Relaxed crystal structures

ZrVSi (P4/nmm), relaxed in r2SCAN:
{"group": "P4/nmm", "origin": 2, "cell": {"a": 3.681, "c": 7.228}, "sites": [["Zr", "2c", 0.25, 0.25, 0.3585], ["V", "2a", 0.75, 0.25, 0], ["Si", "2c", 0.25, 0.25, 0.7562]]}

Zr3Fe2Si3 (Cmcm), relaxed in r2SCAN:
{"group": "Cmcm", "cell": {"a": 3.746, "b": 10.411, "c": 13.143}, "sites": [["Zr", "4c", 0, 0.1368, 0.25], ["Zr", "8f", 0, 0.4278, 0.1177], ["Fe", "8f", 0, 0.2727, 0.5813], ["Si", "4c", 0, 0.8343, 0.25], ["Si", "8f", 0, 0.1042, 0.0413]]}
